Relaxed structures from a DFT study of an adlayer of atomic I on Si-terminated tetragonal WSi2(112)

They can include metastable forms and reference structures, such as a clean host or a free molecule. Learned potentials proposed many of the starting structures, and made any amorphous part.

A slab (I9Si60W24), relaxed in rev-vdW-DF2 with the first 48 atoms held:
93
Lattice="12.8777 0 0 -3.2607 9.6582 0 0 0 25" pbc="T T F"
Si 3.079 3.092 6
Si 9.518 3.092 6
Si -0.154 6.311 6
Si 6.285 6.311 6
Si 3.051 9.531 6
Si 9.49 9.531 6
Si 5.51 2.3 6.67
Si 11.949 2.3 6.67
Si 2.276 5.519 6.67
Si 8.715 5.519 6.67
Si -0.957 8.739 6.67
Si 5.482 8.739 6.67
W 1.479 1.485 7.322
W 7.918 1.485 7.322
W 4.685 4.705 7.322
W 11.124 4.705 7.322
W 1.451 7.924 7.322
W 7.89 7.924 7.322
Si 3.887 0.671 7.973
Si 10.326 0.671 7.973
Si 0.654 3.89 7.973
Si 7.093 3.89 7.973
Si 3.86 7.109 7.973
Si 10.299 7.109 7.973
Si 3.085 3.098 8.643
Si 9.524 3.098 8.643
Si -0.148 6.317 8.643
Si 6.29 6.317 8.643
Si 3.057 9.537 8.643
Si 9.496 9.537 8.643
W 5.493 2.283 9.294
W 11.932 2.283 9.294
W 2.26 5.503 9.294
W 8.699 5.503 9.294
W -0.973 8.722 9.294
W 5.465 8.722 9.294
Si 1.462 1.468 9.946
Si 7.901 1.468 9.946
Si 4.668 4.688 9.946
Si 11.107 4.688 9.946
Si 1.435 7.907 9.946
Si 7.874 7.907 9.946
Si 3.893 0.676 10.616
Si 10.332 0.676 10.616
Si 0.66 3.896 10.616
Si 7.099 3.896 10.616
Si 3.866 7.115 10.616
Si 10.304 7.115 10.616
W 9.492 9.528 11.237
W 3.075 3.098 11.28
W 9.511 3.102 11.258
W -0.163 6.288 11.273
W 6.294 6.293 11.277
W 3.061 9.54 11.263
Si 5.507 2.29 11.893
Si 11.915 2.3 11.912
Si 2.277 5.508 11.891
Si 8.651 5.552 11.892
Si -0.96 8.718 11.887
Si 5.499 8.744 11.886
Si 7.937 1.494 12.637
Si 11.237 4.62 12.592
Si 1.484 1.454 12.742
Si 4.687 4.653 12.733
Si 1.47 7.898 12.766
Si 7.875 7.909 12.759
W 3.907 0.674 13.125
W 3.894 7.138 13.108
W 10.351 0.705 13.177
W 10.353 7.171 13.217
W 7.11 3.819 13.29
W 0.714 3.895 13.274
Si 9.507 9.423 13.789
Si 3.101 2.991 13.914
Si -0.12 6.317 13.875
Si 6.204 6.471 13.87
Si 3.079 9.438 13.863
Si 9.39 4.851 14.058
Si -0.52 1.929 14.495
Si 5.646 2.028 14.51
Si 2.753 5.374 14.498
Si -0.55 8.633 14.529
Si 5.558 8.794 14.532
Si 9.239 2.563 14.551
I -0.408 4.601 15.9
I 6.429 4.92 15.858
I 9.508 6.726 15.924
I 0.029 1.232 16.883
I 5.366 1.767 17
I 2.899 5.463 17.017
I -0.214 8.374 17.009
I 5.606 8.511 17.019
I 9.191 2.689 17.085

A slab (I10Si60W24), relaxed in rev-vdW-DF2 with the first 48 atoms held:
94
Lattice="12.8777 0 0 -3.2607 9.6582 0 0 0 25" pbc="T T F"
Si 3.079 3.092 6
Si 9.518 3.092 6
Si -0.154 6.311 6
Si 6.285 6.311 6
Si 3.051 9.531 6
Si 9.49 9.531 6
Si 5.51 2.3 6.67
Si 11.949 2.3 6.67
Si 2.276 5.519 6.67
Si 8.715 5.519 6.67
Si -0.957 8.739 6.67
Si 5.482 8.739 6.67
W 1.479 1.485 7.322
W 7.918 1.485 7.322
W 4.685 4.705 7.322
W 11.124 4.705 7.322
W 1.451 7.924 7.322
W 7.89 7.924 7.322
Si 3.887 0.671 7.973
Si 10.326 0.671 7.973
Si 0.654 3.89 7.973
Si 7.093 3.89 7.973
Si 3.86 7.109 7.973
Si 10.299 7.109 7.973
Si 3.085 3.098 8.643
Si 9.524 3.098 8.643
Si -0.148 6.317 8.643
Si 6.29 6.317 8.643
Si 3.057 9.537 8.643
Si 9.496 9.537 8.643
W 5.493 2.283 9.294
W 11.932 2.283 9.294
W 2.26 5.503 9.294
W 8.699 5.503 9.294
W -0.973 8.722 9.294
W 5.465 8.722 9.294
Si 1.462 1.468 9.946
Si 7.901 1.468 9.946
Si 4.668 4.688 9.946
Si 11.107 4.688 9.946
Si 1.435 7.907 9.946
Si 7.874 7.907 9.946
Si 3.893 0.676 10.616
Si 10.332 0.676 10.616
Si 0.66 3.896 10.616
Si 7.099 3.896 10.616
Si 3.866 7.115 10.616
Si 10.304 7.115 10.616
W -0.172 6.313 11.235
W 3.093 3.071 11.259
W 9.502 3.096 11.258
W 6.295 6.292 11.29
W 3.041 9.538 11.28
W 9.482 9.518 11.285
Si 5.499 2.287 11.887
Si 2.296 5.498 11.882
Si 8.654 5.568 11.892
Si 5.497 8.717 11.896
Si -0.976 8.751 11.897
Si 11.906 2.259 12.094
Si 11.266 4.625 12.544
Si 7.917 1.488 12.599
Si 1.456 1.5 12.661
Si 4.715 4.674 12.731
Si 1.455 7.883 12.708
Si 7.928 7.915 12.836
W 3.86 7.122 13.123
W 3.905 0.683 13.238
W 10.258 0.675 13.238
W 0.773 3.948 13.17
W 10.39 7.152 13.246
W 7.134 3.825 13.266
Si 3.135 3.073 13.845
Si -0.062 6.193 13.77
Si 6.195 6.546 13.864
Si 3.031 9.418 13.882
Si 9.652 9.491 13.851
Si 9.449 4.822 14.015
Si 5.805 2.042 14.506
Si 9.183 2.582 14.501
Si 2.668 5.382 14.536
Si -0.397 8.365 14.489
Si 5.378 8.845 14.565
Si 11.557 1.054 15.319
I -0.242 3.367 15.697
I 2.567 1.196 15.831
I 6.537 5.015 15.835
I 9.898 6.419 16.004
I 0.438 7.685 16.814
I 5.782 1.788 17.03
I 2.893 4.946 17.049
I 5.146 8.425 17.023
I 9.302 2.676 17.102
I 12.151 0.044 17.539

A slab (I10Si60W24), relaxed in rev-vdW-DF2 with the first 48 atoms held:
94
Lattice="12.8777 0 0 -3.2607 9.6582 0 0 0 25" pbc="T T F"
Si 3.079 3.092 6
Si 9.518 3.092 6
Si -0.154 6.311 6
Si 6.285 6.311 6
Si 3.051 9.531 6
Si 9.49 9.531 6
Si 5.51 2.3 6.67
Si 11.949 2.3 6.67
Si 2.276 5.519 6.67
Si 8.715 5.519 6.67
Si -0.957 8.739 6.67
Si 5.482 8.739 6.67
W 1.479 1.485 7.322
W 7.918 1.485 7.322
W 4.685 4.705 7.322
W 11.124 4.705 7.322
W 1.451 7.924 7.322
W 7.89 7.924 7.322
Si 3.887 0.671 7.973
Si 10.326 0.671 7.973
Si 0.654 3.89 7.973
Si 7.093 3.89 7.973
Si 3.86 7.109 7.973
Si 10.299 7.109 7.973
Si 3.085 3.098 8.643
Si 9.524 3.098 8.643
Si -0.148 6.317 8.643
Si 6.29 6.317 8.643
Si 3.057 9.537 8.643
Si 9.496 9.537 8.643
W 5.493 2.283 9.294
W 11.932 2.283 9.294
W 2.26 5.503 9.294
W 8.699 5.503 9.294
W -0.973 8.722 9.294
W 5.465 8.722 9.294
Si 1.462 1.468 9.946
Si 7.901 1.468 9.946
Si 4.668 4.688 9.946
Si 11.107 4.688 9.946
Si 1.435 7.907 9.946
Si 7.874 7.907 9.946
Si 3.893 0.676 10.616
Si 10.332 0.676 10.616
Si 0.66 3.896 10.616
Si 7.099 3.896 10.616
Si 3.866 7.115 10.616
Si 10.304 7.115 10.616
W -0.149 6.299 11.241
W 6.29 6.299 11.241
W 3.069 3.07 11.285
W 9.508 3.07 11.285
W 3.043 9.539 11.264
W 9.482 9.539 11.264
Si 5.462 2.324 11.883
Si 11.901 2.325 11.883
Si 2.279 5.508 11.898
Si 8.718 5.508 11.898
Si -0.985 8.723 11.904
Si 5.454 8.723 11.904
Si 1.602 1.386 12.623
Si 8.041 1.386 12.623
Si 4.687 4.691 12.741
Si 11.126 4.691 12.742
Si 1.481 7.918 12.667
Si 7.92 7.918 12.667
W 0.7 3.953 13.215
W 7.139 3.953 13.215
W 3.887 7.135 13.16
W 10.326 7.135 13.16
W 3.933 0.612 13.312
W 10.373 0.612 13.311
Si -0.107 6.228 13.79
Si 6.332 6.227 13.79
Si 3.068 3.126 13.881
Si 9.507 3.126 13.881
Si -0.265 1.644 14.066
Si 6.174 1.644 14.066
Si 2.682 5.42 14.542
Si 9.121 5.42 14.542
Si -0.64 8.372 14.495
Si 5.8 8.372 14.494
Si 2.836 9.017 14.574
Si 9.275 9.017 14.574
I 3.075 1.536 15.944
I 9.513 1.536 15.944
I -0.188 3.449 15.91
I 6.251 3.449 15.91
I -0.386 7.565 16.877
I 6.053 7.565 16.877
I 2.811 5.281 17.052
I 9.25 5.281 17.052
I 2.859 9.322 17.12
I 9.298 9.323 17.12

A slab (I10Si60W24), relaxed in rev-vdW-DF2 with the first 48 atoms held:
94
Lattice="12.8777 0 0 -3.2607 9.6582 0 0 0 25" pbc="T T F"
Si 3.079 3.092 6
Si 9.518 3.092 6
Si -0.154 6.311 6
Si 6.285 6.311 6
Si 3.051 9.531 6
Si 9.49 9.531 6
Si 5.51 2.3 6.67
Si 11.949 2.3 6.67
Si 2.276 5.519 6.67
Si 8.715 5.519 6.67
Si -0.957 8.739 6.67
Si 5.482 8.739 6.67
W 1.479 1.485 7.322
W 7.918 1.485 7.322
W 4.685 4.705 7.322
W 11.124 4.705 7.322
W 1.451 7.924 7.322
W 7.89 7.924 7.322
Si 3.887 0.671 7.973
Si 10.326 0.671 7.973
Si 0.654 3.89 7.973
Si 7.093 3.89 7.973
Si 3.86 7.109 7.973
Si 10.299 7.109 7.973
Si 3.085 3.098 8.643
Si 9.524 3.098 8.643
Si -0.148 6.317 8.643
Si 6.29 6.317 8.643
Si 3.057 9.537 8.643
Si 9.496 9.537 8.643
W 5.493 2.283 9.294
W 11.932 2.283 9.294
W 2.26 5.503 9.294
W 8.699 5.503 9.294
W -0.973 8.722 9.294
W 5.465 8.722 9.294
Si 1.462 1.468 9.946
Si 7.901 1.468 9.946
Si 4.668 4.688 9.946
Si 11.107 4.688 9.946
Si 1.435 7.907 9.946
Si 7.874 7.907 9.946
Si 3.893 0.676 10.616
Si 10.332 0.676 10.616
Si 0.66 3.896 10.616
Si 7.099 3.896 10.616
Si 3.866 7.115 10.616
Si 10.304 7.115 10.616
W -0.172 6.313 11.235
W 3.094 3.071 11.26
W 9.502 3.096 11.259
W 6.295 6.292 11.29
W 3.041 9.537 11.28
W 9.482 9.518 11.285
Si 5.499 2.287 11.887
Si 2.297 5.497 11.882
Si 8.653 5.569 11.891
Si 5.496 8.717 11.897
Si -0.976 8.752 11.896
Si 11.906 2.258 12.094
Si 11.267 4.626 12.545
Si 7.916 1.487 12.599
Si 1.455 1.5 12.663
Si 4.715 4.674 12.73
Si 1.455 7.884 12.707
Si 7.928 7.915 12.836
W 3.86 7.123 13.123
W 3.905 0.682 13.238
W 10.259 0.674 13.238
W 0.773 3.948 13.17
W 10.39 7.152 13.246
W 7.134 3.825 13.265
Si 3.137 3.075 13.847
Si -0.061 6.194 13.77
Si 6.196 6.544 13.864
Si 3.031 9.418 13.882
Si 9.653 9.492 13.851
Si 9.449 4.821 14.013
Si 5.806 2.04 14.505
Si 9.184 2.582 14.499
Si 2.665 5.384 14.535
Si -0.399 8.366 14.488
Si 5.382 8.841 14.565
Si 11.557 1.053 15.32
I -0.242 3.367 15.696
I 2.57 1.204 15.829
I 6.534 5.013 15.835
I 9.895 6.418 16.003
I 0.426 7.695 16.819
I 5.785 1.787 17.031
I 2.886 4.955 17.049
I 5.147 8.424 17.023
I 9.305 2.675 17.101
I 12.152 0.04 17.539

A slab (I10Si60W24), relaxed in rev-vdW-DF2 with the first 48 atoms held:
94
Lattice="12.8777 0 0 -3.2607 9.6582 0 0 0 25" pbc="T T F"
Si 3.079 3.092 6
Si 9.518 3.092 6
Si -0.154 6.311 6
Si 6.285 6.311 6
Si 3.051 9.531 6
Si 9.49 9.531 6
Si 5.51 2.3 6.67
Si 11.949 2.3 6.67
Si 2.276 5.519 6.67
Si 8.715 5.519 6.67
Si -0.957 8.739 6.67
Si 5.482 8.739 6.67
W 1.479 1.485 7.322
W 7.918 1.485 7.322
W 4.685 4.705 7.322
W 11.124 4.705 7.322
W 1.451 7.924 7.322
W 7.89 7.924 7.322
Si 3.887 0.671 7.973
Si 10.326 0.671 7.973
Si 0.654 3.89 7.973
Si 7.093 3.89 7.973
Si 3.86 7.109 7.973
Si 10.299 7.109 7.973
Si 3.085 3.098 8.643
Si 9.524 3.098 8.643
Si -0.148 6.317 8.643
Si 6.29 6.317 8.643
Si 3.057 9.537 8.643
Si 9.496 9.537 8.643
W 5.493 2.283 9.294
W 11.932 2.283 9.294
W 2.26 5.503 9.294
W 8.699 5.503 9.294
W -0.973 8.722 9.294
W 5.465 8.722 9.294
Si 1.462 1.468 9.946
Si 7.901 1.468 9.946
Si 4.668 4.688 9.946
Si 11.107 4.688 9.946
Si 1.435 7.907 9.946
Si 7.874 7.907 9.946
Si 3.893 0.676 10.616
Si 10.332 0.676 10.616
Si 0.66 3.896 10.616
Si 7.099 3.896 10.616
Si 3.866 7.115 10.616
Si 10.304 7.115 10.616
W 3.061 9.532 11.241
W 3.076 3.086 11.253
W 9.5 3.098 11.261
W -0.163 6.307 11.253
W 6.291 6.291 11.269
W 9.483 9.527 11.299
Si 5.478 2.301 11.885
Si 2.298 5.492 11.877
Si 8.638 5.574 11.889
Si -0.962 8.736 11.888
Si 5.503 8.719 11.893
Si 11.922 2.259 12.098
Si 7.907 1.482 12.611
Si 11.256 4.645 12.554
Si 1.517 1.55 12.734
Si 1.455 7.895 12.734
Si 4.64 4.622 12.77
Si 7.912 7.915 12.842
W 3.927 0.671 13.118
W 3.881 7.114 13.098
W 10.267 0.673 13.243
W 0.749 3.978 13.189
W 10.368 7.146 13.225
W 7.082 3.821 13.29
Si -0.091 6.296 13.824
Si 3.061 9.419 13.823
Si 6.208 6.404 13.856
Si -3.152 9.512 13.852
Si 9.4 4.785 13.993
Si 3.008 2.895 14.217
Si 5.645 2.025 14.456
Si 9.123 2.546 14.532
Si 2.585 5.426 14.462
Si -0.523 8.584 14.52
Si 5.496 8.719 14.543
Si 11.604 1.065 15.306
I -0.455 3.512 15.642
I 6.338 4.858 15.914
I 9.654 6.457 15.928
I 2.471 2.136 16.707
I 5.833 1.335 16.884
I 2.515 5.778 16.932
I -0.309 8.208 17.004
I 5.394 8.393 17.019
I 9.194 2.701 17.129
I 12.144 0.176 17.566

A slab (I11Si60W24), relaxed in rev-vdW-DF2 with the first 48 atoms held:
95
Lattice="12.8777 0 0 -3.2607 9.6582 0 0 0 25" pbc="T T F"
Si 3.079 3.092 6
Si 9.518 3.092 6
Si -0.154 6.311 6
Si 6.285 6.311 6
Si 3.051 9.531 6
Si 9.49 9.531 6
Si 5.51 2.3 6.67
Si 11.949 2.3 6.67
Si 2.276 5.519 6.67
Si 8.715 5.519 6.67
Si -0.957 8.739 6.67
Si 5.482 8.739 6.67
W 1.479 1.485 7.322
W 7.918 1.485 7.322
W 4.685 4.705 7.322
W 11.124 4.705 7.322
W 1.451 7.924 7.322
W 7.89 7.924 7.322
Si 3.887 0.671 7.973
Si 10.326 0.671 7.973
Si 0.654 3.89 7.973
Si 7.093 3.89 7.973
Si 3.86 7.109 7.973
Si 10.299 7.109 7.973
Si 3.085 3.098 8.643
Si 9.524 3.098 8.643
Si -0.148 6.317 8.643
Si 6.29 6.317 8.643
Si 3.057 9.537 8.643
Si 9.496 9.537 8.643
W 5.493 2.283 9.294
W 11.932 2.283 9.294
W 2.26 5.503 9.294
W 8.699 5.503 9.294
W -0.973 8.722 9.294
W 5.465 8.722 9.294
Si 1.462 1.468 9.946
Si 7.901 1.468 9.946
Si 4.668 4.688 9.946
Si 11.107 4.688 9.946
Si 1.435 7.907 9.946
Si 7.874 7.907 9.946
Si 3.893 0.676 10.616
Si 10.332 0.676 10.616
Si 0.66 3.896 10.616
Si 7.099 3.896 10.616
Si 3.866 7.115 10.616
Si 10.304 7.115 10.616
W 3.097 3.075 11.252
W 9.499 3.094 11.261
W -0.167 6.318 11.25
W 6.279 6.299 11.289
W 3.054 9.518 11.268
W 9.481 9.515 11.279
Si 5.502 2.27 11.9
Si 2.292 5.511 11.89
Si 8.655 5.56 11.879
Si -0.974 8.743 11.905
Si 5.485 8.716 11.913
Si 11.924 2.27 12.078
Si 7.956 1.479 12.626
Si 11.256 4.633 12.559
Si 1.452 1.49 12.654
Si 4.716 4.651 12.701
Si 1.453 7.876 12.665
Si 7.931 7.906 12.805
W 0.766 3.949 13.148
W 3.905 0.652 13.213
W 10.318 0.686 13.231
W 3.88 7.09 13.224
W 10.362 7.145 13.226
W 7.119 3.829 13.281
Si 3.12 2.976 13.828
Si -0.065 6.196 13.798
Si -3.19 9.499 13.839
Si 3.069 9.487 13.836
Si 6.244 6.346 13.868
Si 9.405 4.811 14.008
Si 5.872 1.992 14.534
Si 9.205 2.567 14.508
Si 2.72 5.167 14.518
Si -0.461 8.343 14.538
Si 5.927 8.591 14.573
Si 11.624 1.107 15.325
I -0.262 3.441 15.662
I 2.641 1.293 15.836
I 2.845 7.911 15.831
I 6.403 4.854 15.905
I 9.608 6.476 15.924
I 5.886 1.669 17.095
I 9.369 2.664 17.108
I 2.799 4.782 17.105
I -0.3 7.756 17.145
I 6.065 8.338 17.091
I 12.501 0.309 17.581

A slab (I11Si60W24), relaxed in rev-vdW-DF2 with the first 48 atoms held:
95
Lattice="12.8777 0 0 -3.2607 9.6582 0 0 0 25" pbc="T T F"
Si 3.079 3.092 6
Si 9.518 3.092 6
Si -0.154 6.311 6
Si 6.285 6.311 6
Si 3.051 9.531 6
Si 9.49 9.531 6
Si 5.51 2.3 6.67
Si 11.949 2.3 6.67
Si 2.276 5.519 6.67
Si 8.715 5.519 6.67
Si -0.957 8.739 6.67
Si 5.482 8.739 6.67
W 1.479 1.485 7.322
W 7.918 1.485 7.322
W 4.685 4.705 7.322
W 11.124 4.705 7.322
W 1.451 7.924 7.322
W 7.89 7.924 7.322
Si 3.887 0.671 7.973
Si 10.326 0.671 7.973
Si 0.654 3.89 7.973
Si 7.093 3.89 7.973
Si 3.86 7.109 7.973
Si 10.299 7.109 7.973
Si 3.085 3.098 8.643
Si 9.524 3.098 8.643
Si -0.148 6.317 8.643
Si 6.29 6.317 8.643
Si 3.057 9.537 8.643
Si 9.496 9.537 8.643
W 5.493 2.283 9.294
W 11.932 2.283 9.294
W 2.26 5.503 9.294
W 8.699 5.503 9.294
W -0.973 8.722 9.294
W 5.465 8.722 9.294
Si 1.462 1.468 9.946
Si 7.901 1.468 9.946
Si 4.668 4.688 9.946
Si 11.107 4.688 9.946
Si 1.435 7.907 9.946
Si 7.874 7.907 9.946
Si 3.893 0.676 10.616
Si 10.332 0.676 10.616
Si 0.66 3.896 10.616
Si 7.099 3.896 10.616
Si 3.866 7.115 10.616
Si 10.304 7.115 10.616
W 6.286 6.319 11.248
W 3.1 3.11 11.306
W 9.512 3.086 11.262
W -0.171 6.296 11.278
W 9.49 9.511 11.284
W 3.052 9.555 11.279
Si 11.95 2.262 11.893
Si 8.655 5.533 11.931
Si -0.938 8.727 11.856
Si 5.503 2.315 12.023
Si 2.267 5.519 12.018
Si 5.427 8.729 11.971
Si 7.968 1.462 12.607
Si 4.81 4.776 12.602
Si 7.918 7.865 12.587
Si 1.507 1.496 12.708
Si 11.1 4.661 12.719
Si 1.436 7.909 12.723
W 3.883 0.629 13.121
W 10.412 0.685 13.211
W 0.621 3.84 13.171
W 10.309 7.126 13.217
W 3.841 7.165 13.204
W 7.206 3.893 13.27
Si 9.572 2.926 13.823
Si -0.257 6.466 13.792
Si 2.976 3.464 13.863
Si 9.587 9.491 13.858
Si 2.935 9.655 13.907
Si 6.128 7.563 14.142
Si -0.588 2.096 14.522
Si 9.229 5.131 14.505
Si -0.858 8.797 14.492
Si 6.627 2.14 14.928
Si 4.106 5.303 14.978
Si 6.442 5.438 15.247
I 3.852 1.852 15.682
I 0.571 5.163 15.693
I 6.317 9.649 15.814
I 9.175 7.589 15.863
I 3.052 8.036 15.939
I 10.009 4.211 16.771
I -0.065 1.75 17
I -0.523 8.489 17.057
I 6.969 1.931 17.465
I 3.274 4.809 17.655
I 6.771 5.882 17.727

A slab (I12Si60W24), relaxed in rev-vdW-DF2 with the first 48 atoms held:
96
Lattice="12.8777 0 0 -3.2607 9.6582 0 0 0 25" pbc="T T F"
Si 3.079 3.092 6
Si 9.518 3.092 6
Si -0.154 6.311 6
Si 6.285 6.311 6
Si 3.051 9.531 6
Si 9.49 9.531 6
Si 5.51 2.3 6.67
Si 11.949 2.3 6.67
Si 2.276 5.519 6.67
Si 8.715 5.519 6.67
Si -0.957 8.739 6.67
Si 5.482 8.739 6.67
W 1.479 1.485 7.322
W 7.918 1.485 7.322
W 4.685 4.705 7.322
W 11.124 4.705 7.322
W 1.451 7.924 7.322
W 7.89 7.924 7.322
Si 3.887 0.671 7.973
Si 10.326 0.671 7.973
Si 0.654 3.89 7.973
Si 7.093 3.89 7.973
Si 3.86 7.109 7.973
Si 10.299 7.109 7.973
Si 3.085 3.098 8.643
Si 9.524 3.098 8.643
Si -0.148 6.317 8.643
Si 6.29 6.317 8.643
Si 3.057 9.537 8.643
Si 9.496 9.537 8.643
W 5.493 2.283 9.294
W 11.932 2.283 9.294
W 2.26 5.503 9.294
W 8.699 5.503 9.294
W -0.973 8.722 9.294
W 5.465 8.722 9.294
Si 1.462 1.468 9.946
Si 7.901 1.468 9.946
Si 4.668 4.688 9.946
Si 11.107 4.688 9.946
Si 1.435 7.907 9.946
Si 7.874 7.907 9.946
Si 3.893 0.676 10.616
Si 10.332 0.676 10.616
Si 0.66 3.896 10.616
Si 7.099 3.896 10.616
Si 3.866 7.115 10.616
Si 10.304 7.115 10.616
W 3.081 3.1 11.274
W 9.52 3.1 11.274
W -0.163 6.311 11.295
W 6.276 6.311 11.295
W 3.071 9.517 11.293
W 9.51 9.517 11.293
Si -0.971 8.732 11.923
Si 5.467 8.732 11.923
Si 5.503 2.274 11.999
Si 11.942 2.274 11.999
Si 2.273 5.505 12.008
Si 8.712 5.505 12.008
Si 1.519 1.46 12.573
Si 7.958 1.46 12.573
Si 4.738 4.657 12.588
Si 11.177 4.657 12.588
Si 1.455 7.876 12.685
Si 7.894 7.877 12.685
W 3.864 0.682 13.16
W 10.303 0.682 13.16
W 0.676 3.854 13.189
W 7.115 3.854 13.189
W 3.889 7.114 13.278
W 10.327 7.114 13.278
Si 6.19 0.007 13.826
Si 12.629 0.007 13.826
Si 2.984 3.096 13.804
Si 9.423 3.096 13.804
Si -0.228 6.321 13.815
Si 6.211 6.32 13.815
Si -0.338 8.514 14.576
Si 6.101 8.514 14.576
Si 3.489 5.199 14.792
Si 9.927 5.199 14.792
Si 0.182 2.084 14.85
Si 6.621 2.084 14.85
I 4.163 1.75 15.828
I 10.602 1.75 15.828
I 0.891 5.143 15.795
I 7.33 5.143 15.795
I 3.039 8.14 15.862
I 9.478 8.14 15.862
I -0.163 8.304 17.229
I 6.276 8.304 17.229
I 0.947 1.9 17.335
I 7.386 1.899 17.335
I 4.098 5.001 17.354
I 10.537 5.001 17.354
